Relaxed point defects in MgHfO3 (Pna21)

Each is one defect in a periodic cell, named by the atoms that it adds and removes. Nearby atoms may have rearranged, and its site needn't be the most stable one. Unless it was free, the lattice is the bulk crystal's, which may come from another functional.

One interstitial Cl atom (ClHf16Mg16O48, charge -1), loosely relaxed in r2SCAN:
81
Lattice="0 -10.54 0 5.4334 -5.27 7.6744 -5.4334 -5.27 7.6744" pbc="T T T"
Hf 0.112 -7.977 0.485
Hf 0.171 -2.577 0.823
O -0.558 -9.817 1.138
O -0.612 -4.476 1.069
O -0.405 -1.965 2.678
Cl 0.079 -7.024 2.79
Mg 0.171 -4.779 2.85
Mg 0.182 -10.466 2.984
O -1.328 -9.352 3.823
O -1.37 -4.157 3.906
O 1.358 -3.741 3.954
O 1.355 -8.995 4.064
Hf -2.815 -10.484 4.685
Hf 2.544 -10.527 4.746
Hf -0.148 -13.153 4.802
O 3.102 -12.424 4.842
Hf 2.567 -5.274 4.769
Hf -2.953 -5.155 4.806
Hf -0.206 -7.985 5.046
O -2.088 -7.055 5.031
O -2.07 -12.375 5.056
O 0.54 -11.281 5.065
O 3.35 -7.15 5.055
O 0.704 -6.163 5.275
O 0.502 -13.905 6.547
O -2.092 -9.723 6.48
O 4.607 -12.401 6.633
O 3.214 -9.916 6.577
O -2.072 -4.551 6.556
O 3.244 -4.539 6.565
O 0.599 -8.716 6.693
Mg -2.772 -13.18 6.846
Mg -2.869 -7.862 6.806
Mg 2.659 -13.115 6.887
Mg -0.108 -10.588 6.911
Mg 2.569 -7.947 6.874
Mg -0.117 -5.299 6.912
O -1.328 -12.079 7.715
O -4.016 -11.607 7.71
O -1.328 -6.902 7.744
O 4.076 -6.859 7.68
O -4.039 -6.377 7.665
O 1.368 -11.656 7.758
O 1.365 -6.373 7.847
Hf -2.551 -15.814 8.558
Hf 2.904 -15.849 8.581
Hf 0.153 -13.199 8.575
Hf -2.506 -10.552 8.564
Hf 2.856 -10.603 8.655
Hf 0.203 -7.897 8.687
O -3.309 -13.955 8.847
O 3.715 -12.441 8.761
O -0.639 -15.063 8.895
O 1.933 -14.143 8.9
O -0.587 -9.766 8.931
O -3.369 -8.723 8.914
O 2.149 -8.674 8.948
O -3.27 -16.475 10.319
O -0.514 -17.685 10.414
O 2.358 -16.544 10.397
O -0.447 -12.487 10.368
O -2.914 -11.177 10.396
O 2.134 -11.173 10.477
Mg 2.831 -13.129 10.559
Mg 0.19 -15.784 10.68
Mg -2.647 -13.197 10.699
Mg 0.129 -10.51 10.742
Mg -2.596 -7.902 10.686
Mg 2.874 -7.924 10.727
O -1.351 -14.76 11.585
O 1.41 -14.222 11.554
O 1.348 -8.907 11.583
O -1.32 -9.444 11.679
Hf -0.153 -13.208 12.353
Hf -0.217 -18.398 12.491
O 0.722 -16.527 12.588
O 0.59 -11.356 12.692
O 0.815 -19.459 14.1
O 0.54 -13.903 14.162
Mg -0.085 -15.808 14.405
Mg -0.158 -10.647 14.442

One interstitial Cl atom (ClHf16Mg16O48, charge +1), loosely relaxed in r2SCAN:
81
Lattice="0 -10.54 0 5.4334 -5.27 7.6744 -5.4334 -5.27 7.6744" pbc="T T T"
Hf 0.181 -7.887 0.828
Hf 0.192 -2.605 0.841
O -0.61 -4.463 1.133
O -0.561 -9.757 1.15
O -0.475 -7.12 2.627
O -0.521 -1.913 2.621
Mg 0.206 -5.236 2.871
Mg 0.173 -10.521 2.955
O -1.407 -9.44 3.76
O 1.34 -8.983 3.835
O -1.361 -4.195 3.774
O 1.439 -3.729 3.781
Hf -0.108 -13.307 4.523
Hf -2.895 -10.57 4.549
Hf -0.125 -7.785 4.532
Hf 2.584 -10.523 4.683
Hf 2.582 -5.252 4.733
Hf -2.873 -5.226 4.7
O 0.706 -11.421 4.808
O 3.357 -12.377 5.005
O -2.112 -7.099 4.956
O 3.328 -7.115 5.026
O 0.581 -5.929 4.982
O -1.905 -12.272 5.161
Cl -0.757 -9.244 6.449
O 0.792 -8.316 6.418
O 0.425 -13.731 6.475
Mg -0.177 -11.486 6.515
O -2.548 -9.841 6.494
O 3.23 -9.833 6.489
O -2.195 -4.522 6.474
O 3.173 -4.526 6.539
Mg 2.569 -13.145 6.802
Mg -2.929 -7.791 6.786
Mg -0.132 -5.224 6.832
Mg -2.829 -13.143 6.856
Mg 2.684 -7.887 6.851
O 4.076 -12.102 7.697
O 1.355 -11.641 7.701
O -1.341 -6.796 7.721
O 4.097 -6.791 7.704
O -4.061 -6.32 7.685
O -4.071 -11.6 7.767
O 1.348 -6.246 7.784
O -1.38 -12.126 7.875
Hf -2.546 -15.81 8.531
Hf 2.876 -10.569 8.509
Hf 2.915 -15.808 8.555
Hf -2.523 -10.553 8.646
Hf 0.179 -7.839 8.609
Hf 0.223 -13.168 8.707
O -3.31 -13.952 8.837
O -3.324 -8.672 8.831
O 2.115 -8.687 8.799
O -0.592 -14.993 8.852
O 2.138 -13.942 8.867
O -0.678 -9.648 9.084
O 2.233 -16.614 10.342
O -3.14 -16.535 10.306
O 2.199 -11.252 10.316
O -0.495 -12.405 10.403
O -3.201 -11.284 10.377
O -0.463 -7.142 10.374
Mg 2.886 -7.983 10.534
Mg -2.556 -13.205 10.634
Mg -2.485 -7.914 10.617
Mg 0.107 -15.777 10.657
Mg 2.85 -13.163 10.662
Mg 0.168 -10.49 10.706
O -1.363 -14.705 11.524
O 1.323 -14.248 11.495
O 1.408 -8.927 11.559
O -1.317 -9.459 11.652
Hf -0.144 -18.445 12.408
Hf -0.17 -13.175 12.383
O 0.632 -16.573 12.687
O 0.638 -11.308 12.689
O 0.521 -19.16 14.184
O 0.459 -13.853 14.179
Mg -0.111 -15.806 14.499
Mg -0.134 -10.539 14.489

One interstitial Cl atom (ClHf16Mg16O48, charge +3), loosely relaxed in r2SCAN:
81
Lattice="0 -10.54 0 5.4334 -5.27 7.6744 -5.4334 -5.27 7.6744" pbc="T T T"
Hf 0.096 -2.708 0.928
Hf 0.346 -7.497 1.005
O -0.326 -9.687 1.07
O -0.604 -4.544 1.226
O -0.538 -7.137 2.737
O -0.508 -1.87 2.663
Mg 0.251 -10.553 3.047
Mg 0.029 -5.214 3.045
O -1.324 -9.488 3.737
O 1.304 -3.662 3.796
O 1.395 -8.931 3.917
O -1.387 -4.152 3.918
Hf 2.379 -5.182 4.604
Hf -0.181 -13.14 4.727
Hf -2.825 -10.511 4.699
Hf 2.565 -10.505 4.744
Hf -0.194 -7.957 4.736
Hf -2.862 -5.283 4.692
O -2.109 -12.375 5.013
O 3.316 -12.39 5.026
O 0.611 -11.282 5.007
O -2.128 -7.159 5.029
O 3.382 -7.023 5.011
O 0.542 -6.052 4.995
O 0.437 -13.902 6.495
O -2.151 -9.772 6.476
O 3.247 -9.787 6.516
O 0.5 -8.612 6.538
O 3.073 -4.586 6.465
O -2.304 -4.571 6.558
Mg -2.78 -13.101 6.82
Mg -0.122 -10.545 6.819
Mg -2.853 -7.892 6.831
Mg 2.518 -7.916 6.795
Mg -0.161 -5.288 6.784
Mg 2.657 -13.162 6.852
Cl -4.767 -15.358 7.428
O -4.016 -11.462 7.624
O -1.312 -12.047 7.706
O 1.396 -11.619 7.676
O 4.039 -6.83 7.738
O 1.325 -6.339 7.699
O 4.125 -12.061 7.762
O -1.378 -6.793 7.75
O -4.1 -6.367 7.956
Hf 2.784 -15.885 8.539
Hf 0.215 -13.116 8.518
Hf -2.493 -10.496 8.546
Hf 2.865 -10.547 8.55
Hf 0.163 -7.889 8.554
Hf -2.36 -15.73 8.68
O 2.196 -13.96 8.806
O -3.33 -8.647 8.816
O -0.498 -15.025 8.873
O -3.215 -13.829 8.885
O -0.583 -9.743 8.879
O 2.111 -8.671 8.867
O 2.194 -16.569 10.331
O -0.476 -12.454 10.323
O -3.321 -11.274 10.282
O 2.235 -11.257 10.343
O -3.174 -16.474 10.379
O -0.523 -7.182 10.362
Mg 2.908 -13.179 10.602
Mg -2.592 -7.865 10.633
Mg 0.217 -15.831 10.658
Mg -2.527 -13.135 10.707
Mg 0.16 -10.533 10.672
Mg 2.833 -7.929 10.693
O -1.336 -14.746 11.523
O 1.431 -14.28 11.472
O -1.367 -9.51 11.603
O 1.334 -8.995 11.631
Hf -0.19 -18.409 12.326
Hf -0.071 -13.31 12.266
O 0.621 -16.56 12.648
O 0.645 -11.402 12.631
Mg -0.899 -11.108 13.776
O 0.476 -13.834 14.175
O 0.441 -18.934 14.301
Mg -0.169 -15.782 14.418

One interstitial Cl atom (ClHf16Mg16O48, charge +5), loosely relaxed in r2SCAN:
81
Lattice="0 -10.54 0 5.4334 -5.27 7.6744 -5.4334 -5.27 7.6744" pbc="T T T"
Hf 0.195 -8.02 0.533
Hf 0.076 -2.585 0.851
O -0.614 -9.764 1.154
O -0.596 -4.483 1.157
O 0.06 -7.202 2.593
O -0.515 -1.961 2.695
Mg 0.038 -10.584 2.926
Mg 0.201 -4.99 2.867
Cl 1.257 -7.484 3.518
O -1.505 -9.454 3.785
O -1.282 -4.227 3.962
O 1.377 -3.75 3.963
O 0.946 -8.875 4.08
Hf -3.025 -10.625 4.627
Hf -0.164 -13.157 4.744
O 0.773 -6.563 4.652
Hf -2.924 -5.167 4.721
Hf 2.735 -5.123 4.716
Hf 2.575 -10.608 4.759
O -2.108 -12.402 5.031
O 3.312 -12.414 5.018
O 0.562 -11.217 5.021
O -2.263 -7.091 5.017
O 3.271 -7.069 4.996
Hf -0.827 -8.385 5.343
O -2.08 -9.628 6.366
O 0.485 -13.922 6.519
O 3.257 -9.811 6.488
O 3.288 -4.486 6.516
O -2.245 -4.563 6.551
O 0.599 -8.74 6.666
Mg -2.731 -13.144 6.813
Mg 2.657 -13.144 6.833
Mg 2.541 -7.892 6.794
Mg -3.102 -7.802 6.866
Mg -0.039 -10.642 6.973
Mg -0.272 -5.184 7.002
O -3.993 -11.604 7.595
O -1.358 -6.897 7.595
O 1.303 -6.276 7.612
O 1.458 -11.648 7.683
O 4.03 -6.817 7.668
O -4.153 -6.315 7.725
O -1.335 -12.096 7.822
O 4.116 -12.091 7.785
Hf 2.862 -15.854 8.526
Hf 0.324 -13.158 8.494
Hf -2.555 -10.468 8.488
Hf 2.907 -10.501 8.54
Hf -2.623 -15.896 8.558
Hf 0.209 -7.869 8.596
O -0.604 -9.735 8.844
O -3.375 -8.631 8.832
O 2.155 -8.632 8.847
O -0.732 -14.92 8.896
O -3.374 -13.994 8.86
O 2.151 -13.98 8.862
Mg -2.002 -13.285 10.054
O 2.191 -16.574 10.338
O -0.273 -12.456 10.33
O 2.367 -11.243 10.348
O -3.117 -11.114 10.293
O -0.596 -7.104 10.315
O -3.316 -16.469 10.394
Mg 0.2 -10.53 10.604
Mg -2.62 -7.889 10.619
Mg 2.916 -7.939 10.627
Mg 0.022 -15.73 10.653
Mg 2.631 -13.21 10.698
O -1.526 -14.651 11.494
O -1.296 -9.429 11.482
O 1.374 -8.955 11.456
O 1.243 -14.307 11.574
Hf -0.139 -18.437 12.274
Hf -0.235 -13.174 12.415
O 0.507 -16.568 12.662
O 0.57 -11.311 12.656
O 0.55 -19.237 14.05
O 0.48 -13.882 14.189
Mg -0.184 -10.608 14.429
Mg -0.145 -15.799 14.498

One interstitial Cl atom (ClHf16Mg16O48, atomic moments summing to 0.9 μB), loosely relaxed in r2SCAN:
81
Lattice="0 -10.54 0 5.4334 -5.27 7.6744 -5.4334 -5.27 7.6744" pbc="T T T"
Hf 0.184 -8.017 0.515
Hf 0.168 -2.562 0.807
O -0.612 -4.474 1.049
O -0.545 -9.821 1.138
O -0.406 -1.969 2.674
Cl 0.007 -6.977 2.803
Mg 0.238 -4.724 2.801
Mg 0.173 -10.479 2.984
O -1.347 -9.372 3.828
O -1.361 -4.163 3.875
O 1.328 -8.961 4.031
O 1.373 -3.721 3.986
Hf -2.836 -10.488 4.703
Hf 2.533 -10.499 4.741
Hf 2.556 -5.298 4.749
Hf -0.168 -13.155 4.788
O 3.132 -12.393 4.834
Hf -2.936 -5.155 4.779
O -2.086 -12.377 5.045
O 3.349 -7.158 5.038
O -2.113 -7.068 5.01
O 0.551 -11.287 5.062
Hf -0.233 -8.02 5.064
O 0.7 -6.203 5.269
O 0.516 -13.896 6.542
O -2.078 -9.713 6.479
O -2.068 -4.555 6.539
O 3.223 -4.57 6.541
O 3.22 -9.886 6.567
Mg 2.558 -13.176 6.731
O 0.615 -8.732 6.701
Mg -2.732 -13.18 6.838
O 4.495 -12.451 6.762
Mg -2.881 -7.861 6.792
Mg 2.56 -7.916 6.849
Mg -0.069 -10.606 6.921
Mg -0.107 -5.297 6.893
O -1.285 -12.078 7.711
O -4.004 -11.619 7.687
O -1.325 -6.908 7.723
O 4.072 -6.85 7.675
O -4.031 -6.371 7.663
O 1.464 -11.674 7.75
O 1.37 -6.372 7.847
Hf -2.525 -15.828 8.556
Hf 2.91 -15.837 8.581
Hf 0.182 -13.202 8.59
Hf -2.497 -10.553 8.551
Hf 2.86 -10.523 8.651
Hf 0.188 -7.888 8.685
O -3.274 -13.956 8.831
O -0.598 -15.064 8.887
O 2.024 -14.067 8.866
O -0.576 -9.774 8.928
O -3.387 -8.742 8.931
O 3.865 -12.407 9.013
O 2.153 -8.665 8.956
O -3.269 -16.466 10.315
O 2.326 -16.533 10.399
O -0.461 -12.484 10.366
O -2.981 -11.195 10.377
O 2.112 -11.164 10.447
O -0.527 -7.157 10.417
Mg 2.78 -13.136 10.648
Mg 0.163 -15.805 10.701
Mg -2.605 -13.208 10.683
Mg 0.124 -10.505 10.749
Mg -2.591 -7.896 10.686
Mg 2.857 -7.908 10.738
O 1.373 -14.253 11.546
O -1.366 -14.753 11.566
O 1.33 -8.901 11.597
O -1.334 -9.448 11.677
Hf -0.165 -13.209 12.368
Hf -0.246 -18.406 12.529
O 0.677 -16.553 12.631
O 0.596 -11.355 12.689
O 0.807 -19.443 14.108
O 0.549 -13.907 14.161
Mg -0.113 -15.819 14.428
Mg -0.164 -10.652 14.43

One interstitial Cl atom (ClHf16Mg16O48, charge +2, atomic moments summing to 0.9 μB), loosely relaxed in r2SCAN:
81
Lattice="0 -10.54 0 5.4334 -5.27 7.6744 -5.4334 -5.27 7.6744" pbc="T T T"
Hf 0.13 -2.668 0.909
Hf 0.245 -7.706 0.996
O -0.612 -4.499 1.183
O -0.638 -9.611 1.362
O -0.514 -7.121 2.733
O -0.502 -1.881 2.664
Mg 0.182 -10.525 3.036
Mg 0.067 -5.207 2.98
O 1.31 -3.651 3.804
O -1.341 -9.453 3.867
O 1.38 -8.923 3.914
O -1.381 -4.161 3.868
Hf 2.379 -5.168 4.628
Hf -0.194 -13.155 4.728
Hf -2.86 -10.516 4.723
Hf 2.547 -10.502 4.728
Hf -0.183 -7.92 4.749
Hf -2.851 -5.268 4.69
O -2.118 -12.376 5.01
O 3.307 -12.385 5.006
O 0.601 -11.293 5.002
O -2.121 -7.136 5.041
O 3.382 -7.021 5.035
O 0.545 -6.024 5.015
O 0.496 -13.885 6.489
O -2.195 -9.797 6.511
O 3.225 -9.792 6.501
O 0.494 -8.616 6.537
O 3.096 -4.567 6.488
O -2.143 -4.504 6.509
Mg 2.608 -13.154 6.835
Mg -2.799 -13.078 6.837
Mg -0.14 -10.54 6.822
Mg -2.829 -7.9 6.837
Mg 2.539 -7.897 6.826
Mg -0.121 -5.274 6.826
Cl -4.602 -15.384 7.189
O -1.315 -12.046 7.687
O 1.377 -11.602 7.69
O -4.05 -11.531 7.715
O -1.347 -6.795 7.746
O 4.068 -6.824 7.731
O 1.361 -6.348 7.724
O 4.105 -12.086 7.754
O -3.989 -6.443 7.795
Hf 0.196 -13.122 8.525
Hf 2.869 -10.548 8.543
Hf 0.172 -7.885 8.548
Hf 2.856 -15.829 8.565
Hf -2.405 -15.73 8.642
Hf -2.519 -10.527 8.564
O 2.14 -13.943 8.823
O -3.324 -8.669 8.836
O -0.522 -15.031 8.855
O -3.213 -13.835 8.903
O -0.595 -9.742 8.889
O 2.115 -8.679 8.868
O -3.206 -16.482 10.34
O 2.22 -16.546 10.347
O -0.505 -12.471 10.308
O 2.259 -11.253 10.341
O -3.259 -11.236 10.353
O -0.512 -7.174 10.359
Mg 0.217 -15.821 10.627
Mg 2.902 -13.178 10.623
Mg -2.596 -7.866 10.624
Mg -2.535 -13.127 10.704
Mg 0.15 -10.553 10.671
Mg 2.845 -7.923 10.673
O -1.358 -14.758 11.497
O 1.418 -14.284 11.47
O -1.346 -9.504 11.639
O 1.341 -8.994 11.621
Hf -0.189 -18.402 12.308
Hf -0.095 -13.337 12.282
O 0.637 -11.454 12.534
O 0.604 -16.55 12.671
Mg -0.872 -11.09 13.774
O 0.501 -18.939 14.235
O 0.471 -13.875 14.165
Mg -0.153 -15.815 14.484

One interstitial Cl atom (ClHf16Mg16O48, charge +4, atomic moments summing to 0.9 μB), loosely relaxed in r2SCAN:
81
Lattice="0 -10.54 0 5.4334 -5.27 7.6744 -5.4334 -5.27 7.6744" pbc="T T T"
Hf 0.218 -8.026 0.571
Hf 0.102 -2.611 0.887
O -0.605 -9.768 1.169
O -0.582 -4.497 1.202
O 0.238 -7.224 2.62
O -0.534 -1.878 2.673
Mg 0.061 -10.489 2.977
Mg 0.057 -5.12 3.025
Cl 1.653 -7.505 3.366
O -1.438 -9.337 3.872
O -1.407 -4.116 3.909
O 1.293 -3.688 3.875
O 1.107 -8.889 4.097
Hf -0.201 -13.124 4.71
Hf 2.551 -10.565 4.742
Hf -2.942 -10.536 4.703
Hf -2.957 -5.203 4.678
Hf 2.478 -5.098 4.814
O -2.126 -12.365 5.046
O 3.296 -12.386 5.026
O 0.574 -11.235 4.999
O -2.38 -7.132 5.021
O 0.394 -6.145 5.012
O 3.223 -7.038 5.073
Hf -0.595 -8.013 5.257
O -2.065 -9.665 6.439
O 0.535 -13.904 6.479
O 3.266 -9.805 6.486
O -2.21 -4.605 6.478
O 3.231 -4.499 6.55
O 0.589 -8.723 6.676
Mg -2.739 -13.193 6.796
Mg 2.67 -13.12 6.829
Mg -3.073 -7.893 6.806
Mg -0.186 -5.251 6.826
Mg -0.096 -10.596 6.891
Mg 2.527 -7.907 6.851
O -1.312 -6.945 7.506
O -3.991 -11.628 7.62
O 1.442 -11.607 7.665
O 4.049 -6.833 7.655
O -4.143 -6.367 7.657
O 1.323 -6.303 7.735
O -1.342 -12.124 7.811
O 4.13 -12.099 7.787
Hf -2.579 -15.999 8.45
Hf 0.354 -13.142 8.444
Hf -2.552 -10.476 8.452
Hf 2.883 -15.857 8.571
Hf 2.922 -10.505 8.551
Hf 0.201 -7.9 8.61
O -3.328 -14.097 8.666
O -3.345 -8.631 8.821
O -0.7 -14.94 8.862
O 2.159 -13.971 8.871
O -0.624 -9.764 8.885
O 2.153 -8.645 8.861
Mg -1.885 -13.587 9.876
O -3.268 -16.45 10.347
O -0.309 -12.495 10.304
O 2.459 -11.287 10.342
O -0.608 -7.117 10.306
O 2.22 -16.525 10.387
O -3.161 -11.102 10.361
Mg 0.102 -15.774 10.648
Mg -2.638 -7.894 10.639
Mg 2.661 -13.233 10.725
Mg 0.004 -10.538 10.681
Mg 2.858 -7.911 10.66
O 1.282 -8.99 11.429
O -1.475 -14.667 11.505
O 1.251 -14.309 11.578
O -1.452 -9.43 11.577
Hf -0.183 -18.438 12.29
Hf -0.231 -13.206 12.402
O 0.502 -11.313 12.618
O 0.553 -16.589 12.667
O 0.498 -19.245 14.055
O 0.474 -13.917 14.178
Mg -0.209 -10.62 14.41
Mg -0.146 -15.825 14.493
